Relaxed structures: F-43m AlSb(100) on I-43m Ca4Al6O13(100)

4 cells of AlSb(100) on 1 of Ca4Al6O13(100), with [011] along [001]; the film is strained by +0.8% and +0.8% in the plane and −0.8% along its normal. The learned potential PET-MAD placed the film on the substrate, for up to three pairs of terminations. DFT then relaxed up to 6 Å on each side of the interface, with the rest of the substrate held and the rest of the film rigid, and the same atoms of each slab alone.

The interface (62 Al, 20 Ca, 65 O and 32 Sb atoms), relaxed in r2SCAN+rVV10:
179
Lattice="8.7841 0 0 0 8.7841 0 0 0 60.48" pbc="T T F"
Ca 3.032 1.887 7.331
O 0.798 2.04 7.255
Al 0.293 3.564 7.825
O 1.289 4.854 8.257
O 4.991 1.2 8.351
O 7.483 3.464 8.413
Ca 7.353 1.173 8.454
O 5.714 5.687 8.913
O 3.197 3.094 9.078
Al 6.621 4.373 9.634
Al 2.229 4.425 9.66
Al 4.478 2.107 9.77
Al 4.611 6.43 9.927
O 8.444 0.33 10.102
O 3.149 5.717 10.428
O 5.654 3.172 10.511
O 7.582 5.138 10.891
O 3.624 1.178 10.992
O 1.282 3.696 10.956
O 5.221 7.58 11.014
Ca 1.317 1.418 11.101
Ca 7.533 7.421 11.12
Al 0.001 4.402 11.914
Al 4.389 8.777 12.006
Ca 5.776 3.036 12.773
Ca 2.992 5.713 12.778
O 8.02 3.184 12.915
O 0.766 5.644 12.892
O 5.582 0.815 12.977
O 3.183 7.943 12.96
O 1.229 1.229 13.363
O 7.555 7.555 13.363
Al 2.196 0 14.15
Al 6.588 0 14.15
Al 0 2.196 14.15
O 4.392 4.392 14.15
Al 0 6.588 14.15
O 7.555 1.229 14.937
O 1.229 7.555 14.937
O 3.163 0.787 15.379
O 0.787 3.163 15.379
O 7.997 5.621 15.379
O 5.621 7.997 15.379
Ca 3.043 3.043 15.499
Ca 5.742 5.742 15.499
Al 4.392 0 16.346
Al 0 4.392 16.346
Ca 7.434 1.349 17.192
Ca 1.349 7.434 17.192
O 5.179 1.229 17.312
O 7.555 3.605 17.312
O 1.229 5.179 17.312
O 3.605 7.555 17.312
O 3.163 3.163 17.755
O 5.621 5.621 17.755
O 0 0 18.542
Al 4.392 2.196 18.542
Al 2.196 4.392 18.542
Al 6.588 4.392 18.542
Al 4.392 6.588 18.542
O 5.621 3.163 19.329
O 3.163 5.621 19.329
O 3.605 1.229 19.771
O 1.229 3.605 19.771
O 7.555 5.179 19.771
O 5.179 7.555 19.771
Ca 1.349 1.349 19.891
Ca 7.434 7.434 19.891
Al 4.392 0 20.738
Al 0 4.392 20.738
Ca 5.742 3.043 21.584
Ca 3.043 5.742 21.584
O 5.621 0.787 21.704
O 7.997 3.163 21.704
O 0.787 5.621 21.704
O 3.163 7.997 21.704
O 1.229 1.229 22.147
O 7.555 7.555 22.147
Al 2.196 0 22.934
Al 6.588 0 22.934
Al 0 2.196 22.934
O 4.392 4.392 22.934
Al 0 6.588 22.934
O 7.555 1.229 23.721
O 1.229 7.555 23.721
O 0.825 3.233 24.113
O 5.568 7.9 24.116
O 3.142 0.737 24.187
Ca 3.057 2.993 24.23
O 8.055 5.709 24.228
Ca 5.824 5.65 24.33
Al 0.066 4.441 25.13
Al 4.351 8.673 25.121
O 7.497 3.732 25.942
Ca 1.145 7.494 25.935
O 5.11 1.168 25.998
Ca 7.404 1.464 26.03
O 1.216 5.198 26.245
O 3.518 7.491 26.214
O 3.254 3.401 26.46
O 5.621 5.665 26.671
O 0.307 0.399 26.96
Al 4.36 2.215 27.166
Al 4.153 6.272 27.211
Al 6.687 4.412 27.341
Al 2.077 4.267 27.428
O 5.75 3.037 27.833
O 3.19 5.462 28.459
Ca 1.478 1.15 28.623
O 3.664 1.482 28.562
O 1.218 3.393 28.631
O 7.662 4.93 28.638
Al 8.559 3.828 29.569
Ca 5.39 2.193 29.795
O 7.843 2.26 30.052
Al 3.31 5.097 30.272
Al 7.957 0.992 31.244
Sb 5.687 4.792 31.534
Sb 1.628 0.311 31.725
Sb 1.105 4.803 31.697
Sb 5.55 0.16 31.888
Al 1.301 2.547 33.236
Al 5.53 2.554 33.237
Al 1.154 6.983 33.279
Al 5.546 6.771 33.362
Sb 7.8 2.56 34.744
Sb 3.411 2.539 34.848
Sb 3.338 6.894 34.836
Sb 7.77 6.895 34.832
Al 3.394 0.329 36.35
Al 7.787 0.329 36.35
Al 3.394 4.721 36.35
Al 7.787 4.721 36.35
Sb 1.198 0.329 37.879
Sb 5.591 0.329 37.879
Sb 1.198 4.721 37.879
Sb 5.591 4.721 37.879
Al 1.198 2.525 39.408
Al 5.591 2.525 39.408
Al 1.198 6.917 39.408
Al 5.591 6.917 39.408
Sb 3.394 2.525 40.937
Sb 7.787 2.525 40.937
Sb 3.394 6.917 40.937
Sb 7.787 6.917 40.937
Al 3.394 0.329 42.467
Al 7.787 0.329 42.467
Al 3.394 4.721 42.467
Al 7.787 4.721 42.467
Sb 1.198 0.329 43.996
Sb 5.591 0.329 43.996
Sb 1.198 4.721 43.996
Sb 5.591 4.721 43.996
Al 1.198 2.525 45.525
Al 5.591 2.525 45.525
Al 1.198 6.917 45.525
Al 5.591 6.917 45.525
Sb 3.394 2.525 47.054
Sb 7.787 2.525 47.054
Sb 3.394 6.917 47.054
Sb 7.787 6.917 47.054
Al 3.394 0.329 48.583
Al 7.787 0.329 48.583
Al 3.394 4.721 48.583
Al 7.787 4.721 48.583
Sb 1.236 0.335 50.104
Sb 5.555 0.334 50.11
Sb 1.163 4.727 50.11
Sb 5.628 4.727 50.104
Al 1.207 2.525 51.687
Al 5.599 2.535 51.687
Al 1.207 6.927 51.687
Al 5.599 6.917 51.687
Al 3.423 0.326 52.561
Al 7.815 4.718 52.561
Sb 7.794 2.257 53.26
Sb 3.402 2.789 53.263
Sb 3.402 6.65 53.26
Sb 7.794 7.181 53.263

The strained slab of F-43m AlSb(100) alone (32 Al and 32 Sb atoms), relaxed in r2SCAN+rVV10:
64
Lattice="8.7841 0 0 0 8.7841 0 0 0 35.84" pbc="T T F"
Sb 1.545 0.336 7.059
Sb 5.278 0.336 7.06
Sb 0.886 4.728 7.061
Sb 5.936 4.728 7.061
Al 7.804 0.336 7.261
Al 3.412 4.727 7.267
Al 1.212 2.532 8.697
Al 5.605 2.532 8.697
Al 1.212 6.925 8.697
Al 5.605 6.924 8.697
Sb 3.408 2.54 10.27
Sb 7.8 2.524 10.27
Sb 3.408 6.916 10.27
Sb 7.8 6.932 10.27
Al 3.406 0.336 11.804
Al 7.798 0.336 11.804
Al 3.406 4.728 11.804
Al 7.798 4.728 11.804
Sb 1.21 0.336 13.333
Sb 5.602 0.336 13.333
Sb 1.21 4.728 13.333
Sb 5.602 4.728 13.333
Al 1.21 2.532 14.862
Al 5.602 2.532 14.862
Al 1.21 6.924 14.862
Al 5.602 6.924 14.862
Sb 3.406 2.532 16.391
Sb 7.798 2.532 16.391
Sb 3.406 6.924 16.391
Sb 7.798 6.924 16.391
Al 3.406 0.336 17.92
Al 7.798 0.336 17.92
Al 3.406 4.728 17.92
Al 7.798 4.728 17.92
Sb 1.21 0.336 19.449
Sb 5.602 0.336 19.449
Sb 1.21 4.728 19.449
Sb 5.602 4.728 19.449
Al 1.21 2.532 20.979
Al 5.602 2.532 20.979
Al 1.21 6.924 20.979
Al 5.602 6.924 20.979
Sb 3.406 2.532 22.508
Sb 7.798 2.532 22.508
Sb 3.406 6.924 22.508
Sb 7.798 6.924 22.508
Al 3.406 0.336 24.037
Al 7.798 0.336 24.037
Al 3.406 4.728 24.037
Al 7.798 4.728 24.037
Sb 1.248 0.342 25.558
Sb 5.567 0.341 25.564
Sb 1.175 4.733 25.564
Sb 5.64 4.734 25.558
Al 1.219 2.531 27.141
Al 5.611 2.542 27.141
Al 1.218 6.934 27.141
Al 5.611 6.923 27.141
Al 3.435 0.333 28.015
Al 7.827 4.725 28.015
Sb 7.806 2.264 28.714
Sb 3.414 2.796 28.717
Sb 3.414 6.656 28.714
Sb 7.806 7.188 28.717

The interface (62 Al, 20 Ca, 65 O and 32 Sb atoms), relaxed in r2SCAN+rVV10:
179
Lattice="8.7841 0 0 0 8.7841 0 0 0 64" pbc="T T F"
O 0.798 2.04 7.776
Ca 3.032 1.887 7.852
Al 0.293 3.564 8.345
O 1.289 4.854 8.778
O 4.991 1.2 8.872
O 7.483 3.464 8.934
Ca 7.353 1.173 8.975
O 5.714 5.687 9.434
O 3.197 3.094 9.599
Al 2.229 4.425 10.181
Al 6.621 4.373 10.155
Al 4.478 2.107 10.291
Al 4.611 6.43 10.447
O 8.444 0.33 10.623
O 3.149 5.717 10.949
O 5.654 3.172 11.032
O 7.582 5.138 11.412
O 3.624 1.178 11.513
O 1.282 3.696 11.477
O 5.221 7.58 11.535
Ca 1.317 1.418 11.622
Ca 7.533 7.421 11.641
Al 0.001 4.402 12.435
Al 4.389 8.777 12.526
Ca 5.776 3.036 13.294
Ca 2.992 5.713 13.299
O 8.02 3.184 13.436
O 0.766 5.644 13.413
O 5.582 0.815 13.498
O 3.183 7.943 13.481
O 1.229 1.229 13.883
O 7.555 7.555 13.883
Al 2.196 0 14.67
Al 6.588 0 14.67
Al 0 2.196 14.67
O 4.392 4.392 14.67
Al 0 6.588 14.67
O 7.555 1.229 15.457
O 1.229 7.555 15.457
O 3.163 0.787 15.9
O 0.787 3.163 15.9
O 7.997 5.621 15.9
O 5.621 7.997 15.9
Ca 3.043 3.043 16.02
Ca 5.742 5.742 16.02
Al 4.392 0 16.866
Al 0 4.392 16.866
Ca 7.434 1.349 17.713
Ca 1.349 7.434 17.713
O 5.179 1.229 17.833
O 7.555 3.605 17.833
O 1.229 5.179 17.833
O 3.605 7.555 17.833
O 3.163 3.163 18.275
O 5.621 5.621 18.275
O 0 0 19.062
Al 4.392 2.196 19.062
Al 2.196 4.392 19.062
Al 6.588 4.392 19.062
Al 4.392 6.588 19.062
O 5.621 3.163 19.849
O 3.163 5.621 19.849
O 3.605 1.229 20.292
O 1.229 3.605 20.292
O 7.555 5.179 20.292
O 5.179 7.555 20.292
Ca 1.349 1.349 20.412
Ca 7.434 7.434 20.412
Al 4.392 0 21.258
Al 0 4.392 21.258
Ca 5.742 3.043 22.105
Ca 3.043 5.742 22.105
O 5.621 0.787 22.225
O 7.997 3.163 22.225
O 0.787 5.621 22.225
O 3.163 7.997 22.225
O 1.229 1.229 22.667
O 7.555 7.555 22.667
Al 2.196 0 23.454
Al 6.588 0 23.454
Al 0 2.196 23.454
O 4.392 4.392 23.454
Al 0 6.588 23.454
O 7.555 1.229 24.241
O 1.229 7.555 24.241
O 3.197 0.794 24.658
O 0.789 3.181 24.663
O 8.016 5.665 24.709
O 5.597 7.957 24.674
Ca 5.789 5.705 24.81
Ca 3.028 3.025 24.861
Al 0.002 4.397 25.633
Al 4.391 8.779 25.655
Ca 7.481 1.43 26.524
Ca 1.201 7.422 26.472
O 7.484 3.716 26.562
O 1.252 5.107 26.62
O 5.174 1.186 26.658
O 3.534 7.603 26.682
O 5.55 5.638 27.136
O 3.145 3.106 27.159
O 0.402 0.391 27.443
Al 4.105 6.342 27.665
Al 4.441 2.164 27.907
Al 2.069 4.273 27.912
Al 6.645 4.475 27.907
O 5.753 3.134 28.606
O 2.99 5.574 28.682
Ca 1.594 1.194 29.03
O 1.064 3.42 29.101
O 7.645 5.202 29.126
O 3.814 1.417 29.361
Al 8.631 4.197 30.058
Ca 5.335 2.389 30.617
Sb 7.774 0.086 30.956
Sb 2.875 4.752 31.25
O 7.836 3.455 31.399
Al 7.992 2.186 32.553
Al 7.744 7.414 33.007
Al 3.353 6.297 33.198
Al 3.302 3.316 33.398
Sb 5.682 2.473 34.292
Sb 1.078 2.424 34.476
Sb 1.112 6.893 34.49
Sb 5.582 6.879 34.488
Al 1.119 0.28 36.03
Al 5.498 0.351 35.958
Al 5.538 4.619 35.955
Al 1.088 4.653 35.984
Sb 3.312 0.283 37.517
Sb 7.704 0.283 37.517
Sb 3.312 4.675 37.517
Sb 7.704 4.675 37.517
Al 3.312 2.479 39.047
Al 7.704 2.479 39.047
Al 3.312 6.871 39.047
Al 7.704 6.871 39.047
Sb 1.116 2.479 40.576
Sb 5.508 2.479 40.576
Sb 1.116 6.871 40.576
Sb 5.508 6.871 40.576
Al 1.116 0.283 42.105
Al 5.508 0.283 42.105
Al 1.116 4.675 42.105
Al 5.508 4.675 42.105
Sb 3.312 0.283 43.634
Sb 7.704 0.283 43.634
Sb 3.312 4.675 43.634
Sb 7.704 4.675 43.634
Al 3.312 2.479 45.163
Al 7.704 2.479 45.163
Al 3.312 6.871 45.163
Al 7.704 6.871 45.163
Sb 1.116 2.479 46.692
Sb 5.508 2.479 46.692
Sb 1.116 6.871 46.692
Sb 5.508 6.871 46.692
Al 1.116 0.283 48.221
Al 5.508 0.283 48.221
Al 1.116 4.675 48.221
Al 5.508 4.675 48.221
Sb 3.312 0.283 49.75
Sb 7.704 0.283 49.75
Sb 3.312 4.675 49.75
Sb 7.704 4.675 49.75
Al 3.319 2.499 51.266
Al 7.714 2.458 51.276
Al 3.322 6.85 51.276
Al 7.711 6.891 51.266
Sb 1.132 2.493 52.813
Sb 5.51 2.491 52.81
Sb 1.118 6.883 52.81
Sb 5.524 6.885 52.813
Al 1.76 0.293 54.185
Al 4.879 0.299 54.19
Al 0.487 4.691 54.19
Al 6.152 4.686 54.185
Sb 3.317 0.2 56.194
Sb 7.709 4.592 56.194

The strained slab of F-43m AlSb(100) alone (32 Al and 32 Sb atoms), relaxed in r2SCAN+rVV10:
64
Lattice="8.7841 0 0 0 8.7841 0 0 0 38.4" pbc="T T F"
Sb 7.734 0.26 6.608
Sb 3.03 4.651 6.629
Al 7.703 1.812 8.597
Al 3.292 3.097 8.6
Al 3.292 6.206 8.599
Al 7.701 7.493 8.598
Sb 1.105 2.446 10.009
Sb 5.499 2.465 9.993
Sb 5.498 6.837 9.994
Sb 1.104 6.856 10.007
Al 5.466 0.259 11.546
Al 1.107 0.258 11.562
Al 1.079 4.651 11.55
Al 5.504 4.651 11.559
Sb 3.289 0.255 13.087
Sb 7.681 0.255 13.087
Sb 3.289 4.647 13.087
Sb 7.681 4.647 13.087
Al 3.289 2.451 14.616
Al 7.681 2.451 14.616
Al 3.289 6.843 14.616
Al 7.681 6.843 14.616
Sb 1.093 2.451 16.145
Sb 5.485 2.451 16.145
Sb 1.093 6.843 16.145
Sb 5.485 6.843 16.145
Al 1.093 0.255 17.674
Al 5.485 0.255 17.674
Al 1.093 4.647 17.674
Al 5.485 4.647 17.674
Sb 3.289 0.255 19.204
Sb 7.681 0.255 19.204
Sb 3.289 4.647 19.204
Sb 7.681 4.647 19.204
Al 3.289 2.451 20.733
Al 7.681 2.451 20.733
Al 3.289 6.843 20.733
Al 7.681 6.843 20.733
Sb 1.093 2.451 22.262
Sb 5.485 2.451 22.262
Sb 1.093 6.843 22.262
Sb 5.485 6.843 22.262
Al 1.093 0.255 23.791
Al 5.485 0.255 23.791
Al 1.093 4.647 23.791
Al 5.485 4.647 23.791
Sb 3.289 0.255 25.32
Sb 7.681 0.255 25.32
Sb 3.289 4.647 25.32
Sb 7.681 4.647 25.32
Al 7.691 2.43 26.846
Al 3.297 2.471 26.835
Al 3.299 6.822 26.846
Al 7.689 6.863 26.835
Sb 1.11 2.466 28.383
Sb 5.487 2.463 28.38
Sb 1.095 6.855 28.38
Sb 5.502 6.858 28.383
Al 1.737 0.266 29.755
Al 4.856 0.271 29.76
Al 0.464 4.663 29.76
Al 6.129 4.658 29.755
Sb 3.295 0.172 31.763
Sb 7.687 4.564 31.763
